Relaxed structures from a DFT study of the fcc Ir(111) / C11b MoSi2(110) junction

They can include metastable forms and reference structures, such as a clean host or a free molecule. Learned potentials proposed many of the starting structures, and made any amorphous part.

The stack (15 Ir, 5 Mo and 10 Si atoms), relaxed in r2SCAN under constraints:
30
Lattice="4.6186 0 0 -2.3093 3.9937 0 0 0 34" pbc="T T F"
Ir 3.076 0 6.5
Ir 0.767 1.331 6.5
Ir 3.076 2.662 6.5
Ir 1.537 0 8.743
Ir 3.846 1.331 8.743
Ir 1.537 2.662 8.743
Ir 2.305 1.328 10.98
Ir 0.001 2.663 10.973
Ir 2.311 3.987 10.952
Ir 3.087 0.008 13.2
Ir 0.752 1.326 13.195
Ir 3.086 2.647 13.224
Ir 1.537 0.041 15.406
Ir 1.521 2.685 15.405
Ir -0.788 1.372 15.828
Si 2.581 0.697 17.71
Si 0.455 2.062 17.712
Mo -1.945 3.379 17.762
Mo 0.363 3.377 19.949
Si 0.356 0.695 19.953
Si 2.677 2.065 19.954
Si 2.672 0.692 22.202
Si 0.364 2.068 22.202
Mo -1.946 3.377 22.205
Si 0.364 0.693 24.447
Si 2.674 2.068 24.447
Mo 0.364 3.377 24.447
Si 2.673 0.693 26.696
Si 0.364 2.068 26.696
Mo -1.945 3.377 26.696

The stack (15 Ir, 5 Mo and 10 Si atoms), relaxed in r2SCAN under constraints:
30
Lattice="4.6186 0 0 -2.3093 3.9937 0 0 0 34" pbc="T T F"
Ir 3.076 0 6.5
Ir 0.767 1.331 6.5
Ir 3.076 2.662 6.5
Ir 1.537 0 8.743
Ir 3.846 1.331 8.743
Ir 1.537 2.662 8.743
Ir 4.607 0 10.953
Ir 2.305 1.334 10.972
Ir -0.004 2.66 10.98
Ir 0.774 1.316 13.194
Ir -1.536 2.672 13.198
Ir 0.753 3.992 13.221
Ir -0.732 1.344 15.405
Ir 1.569 2.657 15.404
Ir 1.584 0 15.821
Si 1.578 1.426 17.694
Si -0.675 2.58 17.696
Mo 3.918 0.013 17.778
Si 0.495 0.643 19.9
Mo 2.76 2.002 19.895
Si 0.41 3.36 19.903
Si 2.76 0.692 22.125
Mo 0.451 2.001 22.111
Si -1.858 3.311 22.124
Si 0.451 0.692 24.366
Mo 2.76 2.001 24.366
Si 0.451 3.31 24.366
Si 2.76 0.692 26.615
Mo 0.451 2.001 26.615
Si -1.858 3.31 26.615

The stack (15 Ir, 5 Mo and 10 Si atoms), relaxed in r2SCAN under constraints:
30
Lattice="4.6186 0 0 -2.3093 3.9937 0 0 0 34" pbc="T T F"
Ir 3.076 0 6.5
Ir 0.767 1.331 6.5
Ir 3.076 2.662 6.5
Ir 1.537 0 8.743
Ir 3.846 1.331 8.743
Ir 1.537 2.662 8.743
Ir 2.301 1.331 10.953
Ir -0.005 2.663 10.974
Ir 2.306 3.992 10.976
Ir 3.084 0.014 13.2
Ir 0.753 1.332 13.217
Ir 3.085 2.648 13.198
Ir 1.569 2.676 15.401
Ir -0.741 3.986 15.398
Ir -0.729 1.335 15.815
Mo 1.59 1.332 17.802
Si -0.726 2.7 17.768
Si 1.583 3.959 17.767
Si 1.584 0.024 20.037
Mo -0.728 1.333 20.038
Si 1.584 2.642 20.036
Si 3.892 0.022 22.278
Mo 1.582 1.333 22.287
Si -0.726 2.643 22.278
Si 1.582 0.023 24.529
Mo -0.728 1.332 24.529
Si 1.582 2.642 24.529
Si 3.891 0.023 26.778
Mo 1.582 1.332 26.778
Si -0.728 2.642 26.778

The stack (15 Ir, 5 Mo and 10 Si atoms), relaxed in r2SCAN under constraints:
30
Lattice="4.6186 0 0 -2.3093 3.9937 0 0 0 34" pbc="T T F"
Ir 3.076 0 6.5
Ir 0.767 1.331 6.5
Ir 3.076 2.662 6.5
Ir 1.537 0 8.743
Ir 3.846 1.331 8.743
Ir 1.537 2.662 8.743
Ir 4.612 0.001 10.975
Ir 2.308 1.336 10.951
Ir -0.001 2.663 10.979
Ir 3.067 0.003 13.196
Ir 0.784 1.32 13.197
Ir -1.528 2.676 13.223
Ir 3.838 1.306 15.408
Ir 1.509 2.644 15.408
Ir -0.796 3.959 15.82
Si 0.291 0.688 17.699
Si 0.417 3.216 17.696
Mo 2.658 1.952 17.774
Si 1.476 1.299 19.907
Si -0.77 2.603 19.909
Mo 1.508 3.948 19.905
Si 3.82 1.263 22.129
Si 1.504 2.639 22.128
Mo -0.802 3.948 22.114
Si 1.508 1.263 24.371
Si -0.802 2.639 24.371
Mo 1.508 3.948 24.371
Si 3.817 1.263 26.62
Si 1.508 2.639 26.62
Mo -0.802 3.948 26.62

The stack (15 Ir, 5 Mo and 10 Si atoms), relaxed in r2SCAN under constraints:
30
Lattice="4.6186 0 0 -2.3093 3.9937 0 0 0 34" pbc="T T F"
Ir 3.076 0 6.5
Ir 0.767 1.331 6.5
Ir 3.076 2.662 6.5
Ir 1.537 0 8.743
Ir 3.846 1.331 8.743
Ir 1.537 2.662 8.743
Ir 2.305 1.328 10.964
Ir -0.004 2.664 10.963
Ir 2.308 3.992 10.968
Ir 0.769 1.333 13.206
Ir -1.537 2.658 13.207
Ir 0.767 3.993 13.191
Ir 1.555 0.001 15.43
Ir 3.849 1.307 15.539
Ir 1.541 2.69 15.519
Si 0.692 1.322 17.577
Si 2.995 2.642 17.576
Mo 0.601 3.976 17.766
Si 2.969 1.307 19.91
Si 0.66 2.652 19.912
Mo -1.646 3.976 19.923
Si 0.658 1.294 22.145
Si 2.967 2.665 22.145
Mo 0.658 3.976 22.172
Si 2.968 1.292 24.403
Si 0.659 2.667 24.403
Mo -1.65 3.976 24.403
Si 0.659 1.292 26.652
Si 2.968 2.667 26.652
Mo 0.659 3.976 26.652

One of the parted halves (15 Ir atoms), relaxed in r2SCAN with the first 6 atoms held:
15
Lattice="4.6186 0 0 -2.3093 3.9937 0 0 0 34" pbc="T T F"
Ir 3.076 0 6.5
Ir 0.767 1.331 6.5
Ir 3.076 2.662 6.5
Ir 1.537 0 8.743
Ir 3.846 1.331 8.743
Ir 1.537 2.662 8.743
Ir -0.001 0.001 10.977
Ir 2.308 1.333 10.976
Ir -0.001 2.664 10.977
Ir 3.078 0.002 13.217
Ir 0.769 1.333 13.215
Ir -1.54 2.664 13.218
Ir 1.543 0.004 15.419
Ir -0.767 1.336 15.419
Ir 1.543 2.668 15.419

One of the parted halves (5 Mo and 10 Si atoms), relaxed in r2SCAN with the first 6 atoms held:
15
Lattice="4.6186 0 0 -2.3093 3.9937 0 0 0 34" pbc="T T F"
Si 0.364 0.693 24.447
Si 2.674 2.068 24.447
Mo 0.364 3.377 24.447
Si 2.673 0.693 26.696
Si 0.364 2.068 26.696
Mo -1.945 3.377 26.696
Si 2.673 0.677 17.715
Si 0.364 2.087 17.717
Mo -1.945 3.38 17.807
Si 0.364 0.691 19.93
Si 2.673 2.073 19.929
Mo 0.364 3.38 19.978
Si 2.673 0.703 22.197
Si 0.364 2.061 22.197
Mo -1.945 3.379 22.211
